Relaxed surfaces of ZrPbO4 (P2/c)

Miller indices refer to the conventional cell with roughly a = 4.9 Å, b = 5.9 Å, c = 5.4 Å, beta = 90.5°. A slab's termination, or an adsorbate's site, needn't be the most stable one. Unless it was free, the lattice is the bulk crystal's, which may come from another functional.

A (010) slab with H2O added as an adsorbate (2 H, 33 O, 8 Pb and 8 Zr atoms), relaxed in r2SCAN with the first 16 atoms held:
51
Lattice="-4.985 5.3592 0 -5.0136 -5.3592 0 0 0 25.4925" pbc="T T F"
O -6.269 -2.458 6.275
O -8.748 -0.216 6.275
O -3.746 -0.212 6.276
O -6.258 2.897 6.277
Pb -7.503 1.34 6.806
Pb -2.501 1.345 6.806
Zr -5.007 -1.336 7.467
Zr -4.997 4.021 7.467
O -3.897 -2.998 8.013
O -6.121 0.324 8.014
O -1.122 0.325 8.013
O -3.883 2.362 8.014
O -6.113 -2.303 9.135
O -8.905 -0.369 9.135
O -3.906 -0.37 9.136
O -6.098 3.056 9.136
Zr -5.018 -4.014 9.616
Zr -5.002 1.341 9.614
Pb -7.515 -1.342 10.42
Pb -2.505 -1.332 10.425
O -3.675 -3.115 10.869
O -6.341 0.435 10.862
O -1.342 0.446 10.872
O -3.668 2.241 10.871
O -6.347 -2.253 12.108
O -8.666 -0.435 12.133
O -3.669 -0.446 12.126
O -6.324 3.129 12.125
Pb -2.509 1.334 12.574
Pb -7.492 1.35 12.552
Zr -5.031 -1.343 13.375
Zr -4.971 4.013 13.392
O -6.109 0.372 13.83
O -3.902 -3.061 13.865
O -1.106 0.368 13.869
O -3.912 2.295 13.851
O -6.14 -2.368 14.947
O -8.902 -0.358 15.035
O -3.906 -0.326 14.978
O -6.146 3.007 14.981
Zr -4.995 -4.026 15.479
Zr -5.047 1.325 15.53
Pb -2.512 -1.31 16.175
Pb -7.485 -1.417 16.268
O -6.304 0.227 16.694
O -1.295 0.278 16.748
O -3.809 2.426 16.713
O -3.813 -2.829 16.766
H -5.309 -2.507 17.842
H -6.526 -3.493 17.93
O -6.273 -2.553 18.038

A (010) slab with H2O added as an adsorbate (2 H, 33 O, 8 Pb and 8 Zr atoms), relaxed in r2SCAN with the first 16 atoms held:
51
Lattice="-4.985 5.3592 0 -5.0136 -5.3592 0 0 0 25.4925" pbc="T T F"
O -6.269 -2.458 6.275
O -8.748 -0.216 6.275
O -3.746 -0.212 6.276
O -6.258 2.897 6.277
Pb -7.503 1.34 6.806
Pb -2.501 1.345 6.806
Zr -5.007 -1.336 7.467
Zr -4.997 4.021 7.467
O -3.897 -2.998 8.013
O -6.121 0.324 8.014
O -1.122 0.325 8.013
O -3.883 2.362 8.014
O -6.113 -2.303 9.135
O -8.905 -0.369 9.135
O -3.906 -0.37 9.136
O -6.098 3.056 9.136
Zr -5.021 -4.005 9.624
Zr -5.007 1.337 9.62
Pb -7.522 -1.338 10.41
Pb -2.5 -1.342 10.423
O -3.678 -3.118 10.891
O -6.344 0.431 10.868
O -1.327 0.431 10.886
O -3.674 2.243 10.868
O -6.334 -2.306 12.03
O -3.662 -0.46 12.114
O -6.311 3.13 12.12
O -8.651 -0.434 12.15
Pb -2.51 1.318 12.567
Pb -7.481 1.364 12.59
Zr -5.045 -1.401 13.31
Zr -4.926 4.001 13.398
O -6.109 0.304 13.804
O -3.907 2.267 13.843
O -3.928 -3.097 13.914
O -1.209 0.284 13.962
O -6.222 -2.417 14.79
O -6.176 2.872 14.859
O -3.978 -0.423 14.984
O -8.984 -0.372 15.094
Zr -5.083 1.246 15.539
Zr -5.172 -4.02 15.557
Pb -2.425 -1.313 15.975
Pb -7.501 -1.493 16.242
O -6.347 0.185 16.682
O -3.873 2.362 16.697
O -3.593 -2.917 16.783
O -1.291 0.117 16.824
O -6.03 -2.804 17.376
H -4.232 -2.585 17.448
H -6.551 -3.458 17.862

A (010) slab with NH3 added as an adsorbate (3 H, 1 N, 32 O, 8 Pb and 8 Zr atoms), relaxed in r2SCAN with the first 16 atoms held:
52
Lattice="-4.985 5.3592 0 -5.0136 -5.3592 0 0 0 25.4925" pbc="T T F"
O -6.269 -2.458 6.275
O -8.748 -0.216 6.275
O -3.746 -0.212 6.276
O -6.258 2.897 6.277
Pb -7.503 1.34 6.806
Pb -2.501 1.345 6.806
Zr -5.007 -1.336 7.467
Zr -4.997 4.021 7.467
O -3.897 -2.998 8.013
O -6.121 0.324 8.014
O -1.122 0.325 8.013
O -3.883 2.362 8.014
O -6.113 -2.303 9.135
O -8.905 -0.369 9.135
O -3.906 -0.37 9.136
O -6.098 3.056 9.136
Zr -5.016 -4.02 9.62
Zr -5.001 1.345 9.622
Pb -7.51 -1.345 10.417
Pb -2.507 -1.326 10.414
O -3.691 -3.097 10.877
O -6.343 0.438 10.863
O -1.333 0.444 10.887
O -3.661 2.238 10.881
O -6.357 -2.233 12.132
O -8.682 -0.417 12.085
O -3.667 -0.431 12.112
O -6.331 3.114 12.095
Pb -7.51 1.346 12.556
Pb -2.5 1.343 12.607
Zr -5.01 4.05 13.331
Zr -4.998 -1.343 13.359
O -6.13 0.371 13.843
O -3.873 -3.033 13.886
O -1.107 0.371 13.895
O -3.878 2.367 13.875
O -8.872 -0.301 14.926
O -3.917 -0.232 14.898
O -6.118 3.045 14.95
O -6.049 -2.386 14.994
Zr -5.057 1.369 15.513
Zr -4.874 -4.012 15.641
Pb -7.51 -1.395 16.07
Pb -2.487 -1.178 16.081
O -3.693 -2.68 16.74
O -6.3 0.209 16.69
O -1.362 0.39 16.709
O -3.819 2.512 16.738
N -8.992 0.441 17.889
H -7.995 0.597 18.02
H -9.271 -0.477 18.22
H -4.494 -4.241 18.463

A (010) slab with NH3 added as an adsorbate (3 H, 1 N, 32 O, 8 Pb and 8 Zr atoms), relaxed in r2SCAN with the first 16 atoms held:
52
Lattice="-4.985 5.3592 0 -5.0136 -5.3592 0 0 0 25.4925" pbc="T T F"
O -6.269 -2.458 6.275
O -8.748 -0.216 6.275
O -3.746 -0.212 6.276
O -6.258 2.897 6.277
Pb -7.503 1.34 6.806
Pb -2.501 1.345 6.806
Zr -5.007 -1.336 7.467
Zr -4.997 4.021 7.467
O -3.897 -2.998 8.013
O -6.121 0.324 8.014
O -1.122 0.325 8.013
O -3.883 2.362 8.014
O -6.113 -2.303 9.135
O -8.905 -0.369 9.135
O -3.906 -0.37 9.136
O -6.098 3.056 9.136
Zr -5.016 -4.017 9.617
Zr -4.999 1.343 9.611
Pb -7.507 -1.333 10.419
Pb -2.511 -1.337 10.43
O -3.672 -3.121 10.873
O -6.335 0.441 10.866
O -1.345 0.446 10.873
O -3.664 2.254 10.856
O -6.354 -2.253 12.124
O -8.667 -0.401 12.113
O -3.699 -0.446 12.113
O -6.338 3.156 12.149
Pb -2.525 1.321 12.557
Pb -7.481 1.367 12.563
Zr -5.078 -1.312 13.388
Zr -4.942 4.044 13.397
O -6.093 0.402 13.836
O -3.897 2.325 13.802
O -3.894 -3.018 13.89
O -1.124 0.406 13.894
O -3.817 -0.322 14.93
O -8.88 -0.293 14.967
O -6.048 3.029 15.018
O -6.119 -2.275 15.063
Zr -5 -3.954 15.442
Zr -4.922 1.344 15.559
Pb -2.552 -1.429 16.11
Pb -7.563 -1.23 16.383
O -6.107 0.262 16.733
O -3.58 2.287 16.661
O -3.747 -2.97 16.763
O -1.194 0.08 16.849
H -0.395 -0.292 17.408
N -8.897 -0.5 18.017
H -8.465 0.33 18.418
H -3.886 4.134 18.731

A (010) slab with NH3 added as an adsorbate (3 H, 1 N, 32 O, 8 Pb and 8 Zr atoms), relaxed in r2SCAN with the first 16 atoms held:
52
Lattice="-4.985 5.3592 0 -5.0136 -5.3592 0 0 0 25.4925" pbc="T T F"
O -6.269 -2.458 6.275
O -8.748 -0.216 6.275
O -3.746 -0.212 6.276
O -6.258 2.897 6.277
Pb -7.503 1.34 6.806
Pb -2.501 1.345 6.806
Zr -5.007 -1.336 7.467
Zr -4.997 4.021 7.467
O -3.897 -2.998 8.013
O -6.121 0.324 8.014
O -1.122 0.325 8.013
O -3.883 2.362 8.014
O -6.113 -2.303 9.135
O -8.905 -0.369 9.135
O -3.906 -0.37 9.136
O -6.098 3.056 9.136
Zr -5.005 -4.033 9.611
Zr -5.001 1.35 9.615
Pb -2.534 -1.361 10.422
Pb -7.472 -1.308 10.432
O -1.36 0.438 10.844
O -3.712 -3.116 10.9
O -6.333 0.469 10.882
O -3.671 2.291 10.861
O -8.7 -0.398 12.047
O -3.683 -0.418 12.11
O -6.365 3.098 12.101
O -6.336 -2.202 12.217
Pb -2.499 1.355 12.49
Pb -7.537 1.335 12.609
Zr -4.989 3.963 13.335
Zr -4.987 -1.219 13.481
O -1.134 0.362 13.815
O -3.822 2.331 13.822
O -6.113 0.454 13.915
O -3.835 -2.966 14.007
O -8.833 -0.286 14.741
O -3.838 -0.234 14.961
O -5.988 3.112 15.01
O -5.979 -2.21 15.203
Zr -5.133 -4.077 15.335
Zr -4.809 1.498 15.554
Pb -7.484 -0.954 16.203
Pb -2.68 -1.581 16.295
O -1.544 0.461 16.682
O -6.043 0.413 16.777
O -3.602 2.717 16.754
O -8.856 1.01 16.999
H -4.394 -4.29 17.814
H -2.345 1.704 17.94
N -1.525 1.086 17.982
H -1.752 0.351 18.651

A (010) slab with NH3 added as an adsorbate (3 H, 1 N, 32 O, 8 Pb and 8 Zr atoms), relaxed in r2SCAN with the first 16 atoms held:
52
Lattice="-4.985 5.3592 0 -5.0136 -5.3592 0 0 0 25.4925" pbc="T T F"
O -6.269 -2.458 6.275
O -8.748 -0.216 6.275
O -3.746 -0.212 6.276
O -6.258 2.897 6.277
Pb -7.503 1.34 6.806
Pb -2.501 1.345 6.806
Zr -5.007 -1.336 7.467
Zr -4.997 4.021 7.467
O -3.897 -2.998 8.013
O -6.121 0.324 8.014
O -1.122 0.325 8.013
O -3.883 2.362 8.014
O -6.113 -2.303 9.135
O -8.905 -0.369 9.135
O -3.906 -0.37 9.136
O -6.098 3.056 9.136
Zr -5.015 -4.017 9.616
Zr -5.002 1.343 9.615
Pb -7.505 -1.33 10.421
Pb -2.512 -1.341 10.424
O -3.676 -3.12 10.873
O -6.339 0.446 10.871
O -1.344 0.44 10.868
O -3.664 2.252 10.861
O -6.35 -2.244 12.124
O -8.669 -0.42 12.117
O -3.683 -0.441 12.115
O -6.335 3.135 12.132
Pb -2.512 1.333 12.552
Pb -7.497 1.354 12.579
Zr -5.035 -1.328 13.383
Zr -4.971 4.029 13.379
O -3.888 2.319 13.826
O -3.917 -3.04 13.873
O -6.099 0.384 13.85
O -1.114 0.388 13.864
O -6.126 -2.312 15.032
O -8.885 -0.304 14.977
O -3.85 -0.322 14.951
O -6.091 3.006 14.98
Zr -5.051 -4.006 15.492
Zr -4.947 1.355 15.531
Pb -2.515 -1.368 16.152
Pb -7.527 -1.258 16.272
O -3.739 -2.946 16.749
O -6.146 0.244 16.728
O -3.684 2.42 16.699
O -1.222 0.157 16.762
H -9.655 -0.322 18.008
N -8.648 -0.281 18.187
H -8.348 0.692 18.192
H -8.428 -0.727 19.068

A (010) slab (32 O, 8 Pb and 8 Zr atoms), relaxed in r2SCAN with the first 16 atoms held:
48
Lattice="-4.985 5.3592 0 -5.0136 -5.3592 0 0 0 25.4925" pbc="T T F"
O -6.269 -2.458 6.275
O -8.748 -0.216 6.275
O -3.746 -0.212 6.276
O -6.258 2.897 6.277
Pb -7.503 1.34 6.806
Pb -2.501 1.345 6.806
Zr -5.007 -1.336 7.467
Zr -4.997 4.021 7.467
O -3.897 -2.998 8.013
O -6.121 0.324 8.014
O -1.122 0.325 8.013
O -3.883 2.362 8.014
O -6.113 -2.303 9.135
O -8.905 -0.369 9.135
O -3.906 -0.37 9.136
O -6.098 3.056 9.136
Zr -5.016 -4.016 9.616
Zr -5.002 1.343 9.617
Pb -7.508 -1.336 10.421
Pb -2.51 -1.337 10.422
O -3.677 -3.115 10.869
O -6.34 0.442 10.871
O -1.341 0.442 10.869
O -3.665 2.245 10.87
O -6.348 -2.238 12.12
O -8.671 -0.435 12.119
O -3.671 -0.434 12.12
O -6.334 3.121 12.12
Pb -7.502 1.343 12.571
Pb -2.502 1.343 12.569
Zr -5.01 -1.336 13.374
Zr -4.995 4.022 13.373
O -3.914 -3.049 13.854
O -6.106 0.376 13.855
O -1.105 0.377 13.853
O -3.899 2.31 13.854
O -6.13 -2.356 14.975
O -8.888 -0.317 14.976
O -3.889 -0.318 14.976
O -6.114 3.004 14.976
Zr -5.018 -4.018 15.523
Zr -5.001 1.345 15.525
Pb -7.508 -1.335 16.183
Pb -2.511 -1.339 16.185
O -3.756 -2.895 16.715
O -6.263 0.221 16.714
O -1.265 0.217 16.713
O -3.739 2.467 16.713
